Relaxed structures from a DFT study of the aqueous equilibrium [Cu(HSO4)(H2O)3] ⇌ [Cu(SO4)(H2O)2]⁻ + H2O + H⁺; ligand, in any protonation state: sulfate

They can include metastable forms and fragments. Learned potentials proposed many of the starting structures.

A dissolved species (1 Cu, 5 H, 6 O and 1 S atoms, singlet), relaxed in B3LYP-D4 in a continuum of water:
13
pbc="F F F"
Cu -0.747 -0.362 -0.94
O 2.388 0.885 -0.719
S 2.209 -0.481 -0.263
O 1.026 -1.125 -0.911
O 3.375 -1.331 -0.341
O 1.862 -0.427 1.288
O -0.549 0.641 1.278
O -2.553 0.245 -1.351
H -0.623 1.609 1.313
H -2.995 -0.191 -2.098
H -1.185 0.308 1.933
H -3.181 0.201 -0.61
H 0.974 0.028 1.42

A dissolved species (1 Cu, 7 H, 7 O and 1 S atoms, singlet), relaxed in B3LYP-D4 in a continuum of water:
16
pbc="F F F"
Cu -0.555 -0.313 -1.21
O -0.858 1.247 0.565
S 0.276 1.591 1.413
O 0.501 0.193 2.22
O 1.513 1.816 0.664
O 0.012 2.604 2.413
O -2.467 -0.745 -1.717
O 1.249 0.505 -1.725
O -0.023 -1.886 0.32
H 1.276 0.249 2.81
H 1.538 1.002 -0.924
H -2.768 -1.618 -1.417
H -2.661 -0.722 -2.668
H 1.939 -0.158 -1.888
H 0.273 -1.364 1.091
H 0.754 -2.401 0.052

A dissolved species (1 Cu, 3 H, 5 O and 1 S atoms, singlet), relaxed in B3LYP-D4 in a continuum of water:
10
pbc="F F F"
Cu -0.967 0.405 0.604
O 0.879 0.722 0.371
S 1.915 -0.21 -0.169
O 1.802 -0.077 -1.767
O 1.635 -1.587 0.17
O 3.24 0.281 0.107
O -2.842 0.088 0.849
H -3.196 0.315 1.726
H -3.429 0.522 0.205
H 0.964 -0.458 -2.095

A dissolved species (1 Cu, 5 H, 6 O and 1 S atoms, singlet), relaxed in B3LYP-D4 in a continuum of water:
13
pbc="F F F"
Cu 0.633 0.887 1.034
O -1.788 -1.24 -1.534
S -0.234 -1.51 -1.186
O -0.067 -1.156 0.226
O -0.088 -2.918 -1.474
O 0.535 -0.626 -2.066
O 0.102 0.646 2.902
O 1.416 1.496 -0.655
H -2.019 -0.304 -1.382
H 1.149 0.831 -1.339
H -0.678 0.079 3.034
H -0.072 1.455 3.412
H 1.111 2.361 -0.973

A dissolved species (1 Cu, 7 H, 7 O and 1 S atoms, singlet), relaxed in B3LYP-D4 in a continuum of water:
16
pbc="F F F"
Cu -0.839 -0.961 0.201
O 0.127 3.495 -0.644
S 0.226 2.137 -0.152
O -0.825 1.235 -0.642
O 0.375 2.046 1.307
O 1.593 1.6 -0.779
O 1.516 -1.01 -0.298
O -0.475 -0.402 2.099
O -1.562 -1.959 -1.37
H -0.175 0.537 2.011
H 2.063 -1.317 0.444
H -2.006 -1.391 -2.022
H -2.199 -2.663 -1.169
H -1.251 -0.383 2.679
H 1.762 -1.574 -1.05
H 1.67 0.611 -0.617

A dissolved species (1 Cu, 5 H, 6 O and 1 S atoms, singlet), relaxed in B3LYP-D4 in a continuum of water:
13
pbc="F F F"
Cu 1.43 -0.339 0.234
O -0.711 0.995 -0.232
S -2.09 0.191 0.13
O -3.175 0.982 -0.418
O -1.946 -1.115 -0.525
O -2.023 0.128 1.575
O 2.461 1.219 0.736
O 0.543 -2.022 -0.104
H 3.428 1.12 0.717
H -0.411 -1.85 -0.326
H 0.91 -2.55 -0.833
H 2.268 2.026 0.228
H -0.686 1.215 -1.183

A dissolved species (1 Cu, 7 H, 7 O and 1 S atoms, singlet), relaxed in B3LYP-D4 in a continuum of water:
16
pbc="F F F"
Cu -1.052 -0.475 0.715
O 1.382 3.306 -0.356
S 1.051 1.931 -0.045
O -0.386 1.674 0.12
O 1.827 1.375 1.072
O 1.494 1.125 -1.35
O 0.4 -1.271 -1.063
O 0.356 -0.634 2.149
O -2.874 -0.593 -0.104
H 1.038 0.034 1.89
H 1 -1.985 -0.79
H -3.168 -1.491 -0.329
H -2.964 -0.082 -0.925
H 0.812 -1.49 2.168
H -0.06 -1.608 -1.849
H 1.143 0.184 -1.304

A dissolved species with 12 outer waters (1 Cu, 31 H, 19 O and 1 S atoms, singlet), relaxed in B3LYP-D4 in a continuum of water:
52
pbc="F F F"
Cu -0.993 0.516 0.119
O -0.012 4.608 -1.797
S 0.07 3.406 -0.995
O -1.1 2.515 -1.127
O 0.366 3.662 0.423
O 1.3 2.606 -1.584
O 0.971 0.207 -0.78
O -0.795 1.605 1.889
O -2.313 -0.978 -0.306
H -0.471 2.478 1.58
H 1.578 -0.181 -0.094
H -2.301 -1.153 -1.282
H -1.979 -1.808 0.136
H -1.703 1.739 2.28
H 0.887 -0.482 -1.489
H 1.264 1.627 -1.275
O -3.305 1.808 2.77
H -3.776 1.198 2.145
H -3.436 1.423 3.65
O 2.561 -0.897 1.097
H 3.339 -0.333 0.868
H 2.167 -0.476 1.897
O -1.867 1.408 -3.547
H -1.614 1.843 -2.701
H -2.7 1.83 -3.807
O 0.588 -1.823 -2.509
H 1.106 -1.896 -3.325
H -0.355 -1.696 -2.785
O -4.487 0.203 0.9
H -3.761 -0.287 0.444
H -5.079 -0.482 1.245
O 2.701 2.702 1.755
H 2.3 2.011 2.325
H 1.946 3.059 1.244
O 1.403 0.584 3.096
H 1.338 0.448 4.053
H 0.513 0.894 2.793
O -2.015 -1.218 -2.978
H -2.024 -0.263 -3.259
H -2.62 -1.689 -3.57
O 4.419 1.034 0.426
H 4.376 1.182 -0.531
H 3.822 1.72 0.819
O -1.289 -3.147 0.896
H -1.263 -3.029 1.858
H -0.341 -3.139 0.607
O 1.261 -3.069 -0.104
H 1.771 -2.354 0.339
H 1.05 -2.709 -0.995
O 2.68 -5.436 -0.247
H 3.613 -5.201 -0.361
H 2.208 -4.57 -0.206

A dissolved species with 12 outer waters (1 Cu, 29 H, 18 O and 1 S atoms, singlet), relaxed in B3LYP-D4 in a continuum of water:
49
pbc="F F F"
Cu 0.094 0.832 -1.039
O 2.77 3.014 -1.281
S 2.994 1.734 -0.64
O 2.056 0.692 -1.167
O 4.366 1.259 -0.68
O 2.657 1.876 0.89
O 0.125 1.919 0.987
O -1.782 0.63 -1.528
H -0.487 2.706 0.88
H -1.894 -0.099 -2.206
H -0.302 1.278 1.608
H -2.343 0.414 -0.735
H 1.637 1.973 1.023
O -3.131 0.248 0.766
H -3.81 -0.438 0.857
H -2.426 0.031 1.429
O -1.579 3.916 0.554
H -1.767 3.802 -0.407
H -2.398 3.587 0.995
O 5.46 -0.787 0.878
H 5.051 -0.052 0.371
H 5.15 -0.664 1.788
O -1.018 -0.059 2.431
H -1.117 -0.026 3.394
H -0.456 -0.853 2.232
O 0.42 -2.218 1.675
H 0.874 -2.764 2.334
H 1.041 -2.137 0.901
O 1.94 -2.037 -0.548
H 2.117 -1.098 -0.759
H 2.829 -2.466 -0.462
O 4.45 -3.069 -0.255
H 4.858 -2.289 0.199
H 4.509 -3.795 0.384
O -1.77 -1.29 -3.335
H -1.195 -1.959 -2.873
H -2.6 -1.753 -3.527
O -0.27 -3.052 -1.927
H -0.871 -3.127 -1.149
H 0.562 -2.693 -1.543
O -2.117 3.34 -2.119
H -2.108 2.362 -2.018
H -3.022 3.56 -2.386
O -1.86 -3.062 0.365
H -2.412 -2.267 0.307
H -1.097 -2.792 0.928
O -3.809 2.762 1.716
H -4.646 3.061 1.33
H -3.672 1.852 1.362

A dissolved species (1 Cu, 4 H, 6 O and 1 S atoms, charge -1, singlet), relaxed in B3LYP-D4 in a continuum of water:
12
pbc="F F F"
Cu -0.238 -0.132 1.05
O 0.201 -0.602 -2.218
S -1.218 -0.675 -1.765
O -1.223 -1.083 -0.294
O -1.864 0.646 -1.892
O -1.949 -1.714 -2.509
O 0.335 0.732 2.722
O 1.708 0.355 -0.203
H 1.287 0.662 2.906
H 1.256 0.061 -1.036
H 1.815 1.313 -0.296
H -0.11 0.438 3.533

A dissolved species (1 Cu, 2 H, 5 O and 1 S atoms, charge -1, singlet), relaxed in B3LYP-D4 in a continuum of water:
9
pbc="F F F"
Cu 0.814 -0.335 -0.579
O -0.879 0.799 1.979
S -1.164 1.488 0.704
O -1.348 2.938 0.898
O -2.322 0.881 0.019
O 0.068 1.335 -0.21
O 1.677 -1.992 -1.023
H 2.021 -2.493 -0.263
H 1.132 -2.621 -1.527

A dissolved species (1 Cu, 2 H, 5 O and 1 S atoms, charge -1, singlet), relaxed in B3LYP-D4 in a continuum of water:
9
pbc="F F F"
Cu 0.265 0.881 -0.283
O -0.438 -0.704 -0.971
S -0.675 -1.94 -0.078
O -1.335 -2.94 -0.937
O 0.637 -2.418 0.402
O -1.539 -1.534 1.048
O 0.982 2.522 0.412
H 0.349 3.259 0.47
H 1.754 2.875 -0.063

A dissolved species (1 Cu, 2 H, 5 O and 1 S atoms, charge -1, singlet), relaxed in B3LYP-D4 in a continuum of water:
9
pbc="F F F"
Cu 0.505 0.687 0.463
O -2.216 -2.508 0.349
S -1.335 -1.532 -0.318
O -2.098 -0.616 -1.189
O -0.694 -0.699 0.81
O -0.252 -2.201 -1.067
O 1.726 2.131 0.127
H 2.663 1.877 0.055
H 1.7 2.861 0.77

A dissolved species (1 Cu, 2 H, 5 O and 1 S atoms, charge -1, singlet), relaxed in B3LYP-D4 in a continuum of water:
9
pbc="F F F"
Cu 0.282 0.031 -0.953
O -0.761 1.022 0.239
S -1.068 0.525 1.665
O -2.51 0.218 1.725
O -0.715 1.621 2.587
O -0.249 -0.681 1.915
O 1.316 -0.955 -2.239
H 2.15 -1.319 -1.895
H 1.555 -0.461 -3.042

A dissolved species (1 Cu, 6 H, 7 O and 1 S atoms, charge -1, singlet), relaxed in B3LYP-D4 in a continuum of water:
15
pbc="F F F"
Cu -0.621 -0.669 0.546
O 1.312 -0.598 1.045
S 2.292 0.174 0.187
O 3.628 0.073 0.791
O 2.282 -0.416 -1.182
O 1.843 1.593 0.122
O -0.287 -1.078 -1.738
O -2.516 -1.32 0.844
O -0.863 1.669 0.146
H -0.697 -0.366 -2.252
H 0.672 -0.836 -1.68
H -2.837 -1.231 1.756
H -3.173 -0.856 0.3
H 0.123 1.771 0.145
H -1.159 2.091 0.967

A dissolved species with 12 outer waters (1 Cu, 30 H, 19 O and 1 S atoms, charge -1, singlet), relaxed in B3LYP-D4 in a continuum of water:
51
pbc="F F F"
Cu -0.682 -1.194 0.603
O 1.242 -1.095 0.349
S 1.971 0.027 -0.351
O 3.401 -0.328 -0.406
O 1.419 0.157 -1.729
O 1.768 1.287 0.391
O -1.263 -0.587 -1.588
O -2.417 -1.537 1.4
O -0.75 2.417 0.92
H -1.753 0.251 -1.39
H -0.364 -0.312 -1.858
H -2.494 -1.186 2.33
H -3.155 -1.125 0.869
H 0.113 2.017 0.68
H -0.881 2.164 1.861
O 4.8 -1.296 1.796
H 5.258 -2.095 1.494
H 4.347 -0.947 0.996
O 3.965 -2.672 -1.93
H 3.23 -2.567 -2.572
H 3.855 -1.891 -1.351
O -3.408 -2.132 -2.29
H -3.288 -3.044 -1.985
H -2.534 -1.698 -2.149
O -2.629 1.662 -0.877
H -1.98 1.96 -0.188
H -2.459 2.23 -1.666
O -2.462 -0.596 3.901
H -1.888 0.211 3.849
H -3.331 -0.273 4.183
O 0.794 2.649 -2.749
H 1.034 1.764 -2.391
H 1.331 2.752 -3.548
O 2.285 -1.737 2.926
H 3.234 -1.68 2.671
H 1.83 -1.658 2.062
O -1.88 3.13 -3.081
H -2.176 2.709 -3.902
H -0.91 2.934 -3.026
O -4.297 -0.457 -0.201
H -4.138 -1.073 -0.952
H -3.816 0.361 -0.46
O 1.759 0.988 3.216
H 1.818 1.172 2.254
H 1.946 0.021 3.273
O 1.689 -1.994 -3.491
H 1.571 -1.202 -2.921
H 1.897 -1.639 -4.369
O -0.835 1.565 3.59
H -0.902 2.258 4.264
H 0.133 1.327 3.543

A dissolved species with 12 outer waters (1 Cu, 28 H, 18 O and 1 S atoms, charge -1, singlet), relaxed in B3LYP-D4 in a continuum of water:
48
pbc="F F F"
Cu 1.138 0.061 1.215
O 0.612 -0.367 -2.139
S -0.717 -0.601 -1.497
O -0.502 -0.839 -0.039
O -1.566 0.614 -1.667
O -1.374 -1.772 -2.103
O 0.973 -0.606 3.053
O 2.183 0.833 -0.291
H 1.624 -1.356 3.101
H 1.728 0.47 -1.09
H 2.073 1.824 -0.349
H 0.086 -0.968 3.321
O 1.637 3.436 -0.492
H 1.94 3.972 0.257
H 0.658 3.315 -0.35
O 3.712 -1.686 0.309
H 3.188 -2.113 -0.416
H 3.512 -0.739 0.203
O -0.991 2.919 -0.136
H -1.103 2.651 0.807
H -1.176 2.106 -0.652
O 2.245 -2.663 -1.793
H 1.752 -1.841 -2.004
H 1.528 -3.302 -1.577
O 2.91 -2.478 2.82
H 3.197 -2.239 1.9
H 2.58 -3.387 2.752
O -4.09 0.697 -0.485
H -4.326 1.633 -0.394
H -3.237 0.699 -0.975
O -1.38 2.1 2.491
H -0.562 1.851 2.947
H -1.817 1.241 2.267
O 1.123 1.753 -3.934
H 0.999 0.99 -3.334
H 0.234 2.167 -3.939
O -2.555 -0.234 1.645
H -1.829 -0.496 1.029
H -3.271 0.075 1.044
O -1.462 -1.523 3.79
H -1.724 -1.136 4.639
H -2.036 -1.087 3.119
O -1.579 2.556 -3.64
H -1.62 1.845 -2.962
H -1.655 3.379 -3.134
O -0.111 -4.135 -1.336
H -0.642 -3.342 -1.581
H -0.306 -4.282 -0.398
